Relaxed structures from a DFT study of Si2Cl6 adsorbed on 4H-SiC(0001), with one H on each top Si atom

They can include metastable forms and reference structures, such as a clean host or a free molecule. Learned potentials proposed many of the starting structures, and made any amorphous part.

A slab (C48Cl6H24Si50), relaxed in r2SCAN+rVV10 with the first 36 atoms held:
128
Lattice="10.6518 0 0 -5.3259 9.2248 0 0 0 32" pbc="T T F"
H 0 0 5
H 5.326 0 5
H 2.663 1.537 5
H 7.989 1.537 5
H 0 3.075 5
H 5.326 3.075 5
H -2.663 4.612 5
H 2.663 4.612 5
H 0 6.15 5
H 5.326 6.15 5
H -2.663 7.687 5
H 2.663 7.687 5
C 0 0 6.098
C 5.326 0 6.098
C 2.663 1.537 6.098
C 7.989 1.537 6.098
C 0 3.075 6.098
C 5.326 3.075 6.098
C -2.663 4.612 6.098
C 2.663 4.612 6.098
C 0 6.15 6.098
C 5.326 6.15 6.098
C -2.663 7.687 6.098
C 2.663 7.687 6.098
Si 3.551 0 6.729
Si 8.877 0 6.729
Si 0.888 1.537 6.729
Si 6.213 1.537 6.729
Si -1.775 3.075 6.729
Si 3.551 3.075 6.729
Si 0.888 4.612 6.729
Si 6.213 4.612 6.729
Si -1.775 6.15 6.729
Si 3.551 6.15 6.729
Si -4.438 7.687 6.729
Si 0.888 7.687 6.729
C 3.551 0 8.617
C 8.877 0 8.617
C 0.888 1.537 8.617
C 6.213 1.537 8.617
C -1.775 3.075 8.617
C 3.551 3.075 8.617
C 0.888 4.612 8.617
C 6.213 4.612 8.617
C -1.775 6.15 8.617
C 3.551 6.15 8.617
C -4.438 7.687 8.617
C 0.888 7.687 8.617
Si 0 0 9.246
Si 5.326 0 9.246
Si 2.663 1.537 9.246
Si 7.989 1.537 9.246
Si 0 3.075 9.246
Si 5.326 3.075 9.246
Si -2.663 4.612 9.246
Si 2.663 4.612 9.246
Si 0 6.15 9.246
Si 5.326 6.15 9.246
Si -2.663 7.687 9.246
Si 2.663 7.687 9.246
C 0 0 11.129
C 5.326 0 11.129
C 2.663 1.537 11.129
C 7.989 1.537 11.129
C 0 3.075 11.129
C 5.326 3.075 11.129
C -2.663 4.612 11.129
C 2.663 4.613 11.129
C 0 6.15 11.129
C 5.326 6.15 11.13
C -2.663 7.687 11.129
C 2.663 7.687 11.13
Si 1.775 0 11.764
Si 7.101 0 11.764
Si -0.888 1.537 11.764
Si 4.438 1.538 11.764
Si 1.775 3.075 11.762
Si 7.101 3.075 11.763
Si -0.888 4.612 11.764
Si 4.438 4.612 11.764
Si -3.551 6.149 11.764
Si 1.775 6.15 11.764
Si -0.888 7.688 11.763
Si 4.438 7.687 11.765
C 1.775 0 13.656
C 7.1 -0.001 13.656
C -0.888 1.538 13.656
C 4.438 1.538 13.656
C 1.776 3.075 13.652
C 7.101 3.075 13.655
C -0.887 4.613 13.656
C 4.438 4.613 13.657
C -3.551 6.149 13.656
C 1.775 6.15 13.657
C -0.888 7.688 13.654
C 4.438 7.687 13.657
Si -0.001 0 14.274
Si 5.325 0 14.274
Si 2.662 1.538 14.271
Si 7.988 1.537 14.271
Si 0.001 3.075 14.27
Si 5.327 3.075 14.272
Si -2.662 4.612 14.274
Si 2.663 4.612 14.273
Si 5.326 6.15 14.274
Si 0 6.151 14.271
Si -2.663 7.687 14.272
Si 2.663 7.687 14.274
H 5.322 0 15.765
H 10.649 0.002 15.765
H 2.659 1.542 15.759
H 7.981 1.536 15.76
H 0.008 3.073 15.759
H 5.331 3.076 15.762
H -2.66 4.61 15.765
H 2.662 4.609 15.764
H -0.003 6.158 15.761
H 5.327 6.15 15.765
H -2.659 7.681 15.761
H 2.662 7.688 15.765
Cl 9.434 1.916 18.415
Cl 0.561 4.718 18.429
Cl -3.371 9.152 18.386
Cl 3.734 2.727 18.469
Si 2.244 1.681 19.377
Si 0.254 2.943 19.374
Cl 2.791 1.273 21.293
Cl -0.333 3.305 21.287

A slab (C48Cl6H24Si50), relaxed in r2SCAN+rVV10 with the first 36 atoms held:
128
Lattice="10.6518 0 0 -5.3259 9.2248 0 0 0 32" pbc="T T F"
H 0 0 5
H 5.326 0 5
H 2.663 1.537 5
H 7.989 1.537 5
H 0 3.075 5
H 5.326 3.075 5
H -2.663 4.612 5
H 2.663 4.612 5
H 0 6.15 5
H 5.326 6.15 5
H -2.663 7.687 5
H 2.663 7.687 5
C 0 0 6.098
C 5.326 0 6.098
C 2.663 1.537 6.098
C 7.989 1.537 6.098
C 0 3.075 6.098
C 5.326 3.075 6.098
C -2.663 4.612 6.098
C 2.663 4.612 6.098
C 0 6.15 6.098
C 5.326 6.15 6.098
C -2.663 7.687 6.098
C 2.663 7.687 6.098
Si 3.551 0 6.729
Si 8.877 0 6.729
Si 0.888 1.537 6.729
Si 6.213 1.537 6.729
Si -1.775 3.075 6.729
Si 3.551 3.075 6.729
Si 0.888 4.612 6.729
Si 6.213 4.612 6.729
Si -1.775 6.15 6.729
Si 3.551 6.15 6.729
Si -4.438 7.687 6.729
Si 0.888 7.687 6.729
C 3.551 0 8.617
C 8.877 0 8.617
C 0.888 1.538 8.617
C 6.214 1.538 8.617
C -1.775 3.075 8.617
C 3.551 3.075 8.617
C 0.888 4.612 8.617
C 6.214 4.613 8.617
C -1.775 6.15 8.617
C 3.551 6.15 8.617
C -4.438 7.688 8.617
C 0.888 7.688 8.617
Si 0.001 0 9.246
Si 5.327 0 9.246
Si 2.663 1.538 9.246
Si 7.989 1.538 9.246
Si 0 3.075 9.246
Si 5.327 3.075 9.246
Si -2.663 4.613 9.246
Si 2.664 4.613 9.246
Si 0.001 6.15 9.246
Si 5.326 6.15 9.246
Si -2.663 7.688 9.246
Si 2.663 7.688 9.246
C 0.001 0.001 11.129
C 5.327 0.001 11.129
C 2.664 1.538 11.129
C 7.99 1.538 11.129
C 0 3.075 11.13
C 5.327 3.076 11.13
C -2.662 4.613 11.13
C 2.664 4.613 11.129
C 0.001 6.15 11.129
C 5.327 6.15 11.13
C -2.663 7.688 11.129
C 2.664 7.688 11.129
Si 1.776 0.001 11.764
Si 7.102 0.001 11.764
Si -0.887 1.538 11.764
Si 4.439 1.538 11.764
Si 1.776 3.076 11.763
Si 7.102 3.075 11.765
Si -0.887 4.613 11.764
Si 4.439 4.613 11.764
Si -3.55 6.15 11.764
Si 1.776 6.15 11.764
Si -0.887 7.688 11.762
Si 4.439 7.688 11.763
C 1.776 0.001 13.656
C 7.103 0.001 13.655
C -0.887 1.538 13.657
C 4.439 1.539 13.656
C 1.776 3.077 13.655
C 7.102 3.075 13.657
C -0.887 4.613 13.657
C 4.439 4.613 13.657
C -3.55 6.151 13.657
C 1.776 6.151 13.656
C -0.886 7.689 13.653
C 4.44 7.688 13.655
Si 0.002 0 14.273
Si 5.327 0.001 14.271
Si 2.663 1.539 14.271
Si 7.99 1.538 14.274
Si 0.001 3.076 14.272
Si 5.327 3.075 14.274
Si -2.662 4.613 14.274
Si 2.663 4.614 14.273
Si 0 6.152 14.272
Si 5.327 6.151 14.272
Si -2.66 7.689 14.272
Si 2.665 7.688 14.271
H 5.328 0.001 15.76
H 2.659 1.545 15.76
H 7.989 1.537 15.766
H 0.005 3.073 15.763
H 5.326 3.074 15.766
H -2.663 4.612 15.764
H 2.66 4.614 15.765
H -0.001 6.158 15.762
H 5.322 6.153 15.762
H -2.655 7.691 15.762
H 2.672 7.687 15.76
H -5.323 9.222 15.765
Cl 3.589 0.287 18.394
Cl -0.769 4.605 18.427
Cl -3.629 6.286 18.424
Cl 1.125 7.834 18.394
Si -1.844 6.051 19.372
Si -0.651 8.084 19.353
Cl -2.184 5.479 21.294
Cl -0.296 8.693 21.26

A slab (C48Cl6H24Si50), relaxed in r2SCAN+rVV10 with the first 36 atoms held:
128
Lattice="10.6518 0 0 -5.3259 9.2248 0 0 0 32" pbc="T T F"
H 0 0 5
H 5.326 0 5
H 2.663 1.537 5
H 7.989 1.537 5
H 0 3.075 5
H 5.326 3.075 5
H -2.663 4.612 5
H 2.663 4.612 5
H 0 6.15 5
H 5.326 6.15 5
H -2.663 7.687 5
H 2.663 7.687 5
C 0 0 6.098
C 5.326 0 6.098
C 2.663 1.537 6.098
C 7.989 1.537 6.098
C 0 3.075 6.098
C 5.326 3.075 6.098
C -2.663 4.612 6.098
C 2.663 4.612 6.098
C 0 6.15 6.098
C 5.326 6.15 6.098
C -2.663 7.687 6.098
C 2.663 7.687 6.098
Si 3.551 0 6.729
Si 8.877 0 6.729
Si 0.888 1.537 6.729
Si 6.213 1.537 6.729
Si -1.775 3.075 6.729
Si 3.551 3.075 6.729
Si 0.888 4.612 6.729
Si 6.213 4.612 6.729
Si -1.775 6.15 6.729
Si 3.551 6.15 6.729
Si -4.438 7.687 6.729
Si 0.888 7.687 6.729
C 3.551 0 8.617
C 8.877 0 8.617
C 0.888 1.537 8.617
C 6.214 1.537 8.617
C -1.775 3.075 8.617
C 3.551 3.075 8.617
C 0.888 4.612 8.617
C 6.214 4.612 8.617
C -1.775 6.15 8.617
C 3.551 6.15 8.617
C -4.438 7.687 8.617
C 0.888 7.687 8.617
Si 0 0 9.246
Si 5.326 0 9.246
Si 2.663 1.537 9.246
Si 7.989 1.537 9.245
Si 0 3.075 9.246
Si 5.326 3.075 9.245
Si -2.663 4.612 9.246
Si 2.663 4.612 9.246
Si 0 6.15 9.246
Si 5.326 6.15 9.245
Si -2.663 7.687 9.246
Si 2.663 7.687 9.246
C 0 0 11.129
C 5.326 0 11.129
C 2.663 1.537 11.129
C 7.989 1.537 11.129
C 0 3.075 11.129
C 5.326 3.075 11.128
C -2.663 4.612 11.129
C 2.663 4.612 11.129
C 0 6.15 11.129
C 5.326 6.15 11.128
C -2.663 7.687 11.129
C 2.663 7.687 11.129
Si 1.775 -0.001 11.763
Si 7.101 0 11.763
Si -0.887 1.537 11.764
Si 4.439 1.537 11.763
Si 1.775 3.075 11.764
Si 7.101 3.074 11.763
Si -0.887 4.612 11.764
Si 4.439 4.612 11.763
Si 1.775 6.15 11.764
Si -3.551 6.15 11.763
Si -0.887 7.687 11.764
Si 4.439 7.687 11.763
C 7.101 0.001 13.655
C -0.887 1.538 13.656
C 4.439 1.537 13.655
C 1.776 3.074 13.656
C 7.101 3.074 13.654
C -0.888 4.612 13.657
C 4.439 4.612 13.654
C -3.551 6.15 13.654
C 1.776 6.15 13.656
C -0.887 7.687 13.657
C 4.439 7.687 13.655
C -3.55 9.224 13.655
Si 0.001 0 14.273
Si 5.326 0 14.273
Si 2.664 1.536 14.27
Si 7.989 1.538 14.273
Si 0.001 3.075 14.274
Si 5.326 3.075 14.273
Si 2.664 4.612 14.272
Si 7.987 4.612 14.268
Si 0.001 6.15 14.275
Si 5.326 6.149 14.273
Si -2.663 7.687 14.273
Si 2.664 7.688 14.27
H 0.001 0 15.764
H 5.327 -0.001 15.764
H 2.665 1.53 15.76
H 7.989 1.54 15.764
H 0.003 3.074 15.765
H 5.325 3.076 15.764
H 2.667 4.612 15.76
H 7.977 4.613 15.756
H 0.001 6.149 15.765
H 5.325 6.149 15.763
H -2.663 7.685 15.764
H 2.666 7.696 15.759
Cl 2.326 2.961 18.416
Cl -1.49 4.505 18.385
Cl 2.26 6.289 18.385
Si 1.886 4.627 19.498
Si -0.367 4.586 20.079
Cl -0.826 6.271 21.12
Cl -0.736 2.947 21.224
Cl 3.025 4.666 21.183

A slab (C48Cl6H24Si50), relaxed in r2SCAN+rVV10 with the first 36 atoms held:
128
Lattice="10.6518 0 0 -5.3259 9.2248 0 0 0 32" pbc="T T F"
H 0 0 5
H 5.326 0 5
H 2.663 1.537 5
H 7.989 1.537 5
H 0 3.075 5
H 5.326 3.075 5
H -2.663 4.612 5
H 2.663 4.612 5
H 0 6.15 5
H 5.326 6.15 5
H -2.663 7.687 5
H 2.663 7.687 5
C 0 0 6.098
C 5.326 0 6.098
C 2.663 1.537 6.098
C 7.989 1.537 6.098
C 0 3.075 6.098
C 5.326 3.075 6.098
C -2.663 4.612 6.098
C 2.663 4.612 6.098
C 0 6.15 6.098
C 5.326 6.15 6.098
C -2.663 7.687 6.098
C 2.663 7.687 6.098
Si 3.551 0 6.729
Si 8.877 0 6.729
Si 0.888 1.537 6.729
Si 6.213 1.537 6.729
Si -1.775 3.075 6.729
Si 3.551 3.075 6.729
Si 0.888 4.612 6.729
Si 6.213 4.612 6.729
Si -1.775 6.15 6.729
Si 3.551 6.15 6.729
Si -4.438 7.687 6.729
Si 0.888 7.687 6.729
C 3.551 0 8.617
C 8.877 0 8.617
C 0.888 1.537 8.617
C 6.214 1.537 8.617
C -1.775 3.075 8.617
C 3.551 3.075 8.617
C 0.888 4.612 8.617
C 6.214 4.612 8.617
C -1.775 6.15 8.617
C 3.551 6.15 8.617
C -4.438 7.687 8.617
C 0.888 7.687 8.617
Si 0.001 0 9.246
Si 5.327 0 9.246
Si 2.663 1.537 9.246
Si 7.989 1.537 9.246
Si 0 3.075 9.246
Si 5.326 3.075 9.246
Si -2.663 4.612 9.246
Si 2.664 4.612 9.246
Si 0.001 6.15 9.246
Si 5.327 6.15 9.246
Si -2.663 7.687 9.246
Si 2.663 7.687 9.246
C 0.001 0 11.13
C 5.327 -0.001 11.129
C 2.664 1.537 11.129
C 7.99 1.537 11.129
C 0.001 3.075 11.13
C 5.327 3.075 11.129
C -2.662 4.612 11.129
C 2.664 4.613 11.129
C 0.001 6.15 11.129
C 5.327 6.15 11.129
C -2.662 7.687 11.13
C 2.664 7.687 11.13
Si 1.776 0 11.765
Si 7.102 0 11.764
Si -0.887 1.537 11.764
Si 4.439 1.537 11.764
Si 1.777 3.075 11.763
Si 7.102 3.075 11.764
Si -0.887 4.612 11.764
Si 4.439 4.612 11.764
Si -3.55 6.15 11.764
Si 1.776 6.15 11.765
Si -0.887 7.687 11.764
Si 4.439 7.688 11.764
C 1.776 0 13.658
C 7.102 0 13.656
C -0.887 1.537 13.656
C 4.439 1.537 13.656
C 1.778 3.075 13.654
C 7.102 3.075 13.655
C -0.887 4.612 13.656
C 4.439 4.613 13.655
C -3.549 6.149 13.656
C 1.776 6.15 13.658
C -0.887 7.686 13.656
C 4.439 7.688 13.656
Si 0.001 0 14.274
Si 2.665 1.538 14.274
Si 7.989 1.538 14.274
Si 0.003 3.075 14.268
Si 5.327 3.075 14.273
Si -2.662 4.611 14.274
Si 2.665 4.612 14.274
Si 0.001 6.149 14.274
Si 5.327 6.151 14.271
Si -2.662 7.687 14.274
Si 2.664 7.688 14.274
Si 0.001 9.224 14.271
H -0.001 0.001 15.765
H 2.666 1.54 15.765
H 7.988 1.538 15.765
H 0.015 3.075 15.756
H 5.327 3.075 15.761
H -2.663 4.61 15.765
H 2.666 4.609 15.765
H -0.001 6.148 15.765
H 5.325 6.157 15.761
H -2.662 7.685 15.765
H 2.664 7.689 15.765
H 0 9.218 15.761
Cl 5.716 1.422 18.421
Cl -1.151 3.01 18.36
Cl 5.785 4.747 18.408
Si 6.154 3.08 19.515
Si 8.412 3.038 20.078
Cl 8.817 1.371 21.169
Cl 5.011 3.111 21.198
Cl -1.771 4.699 21.153
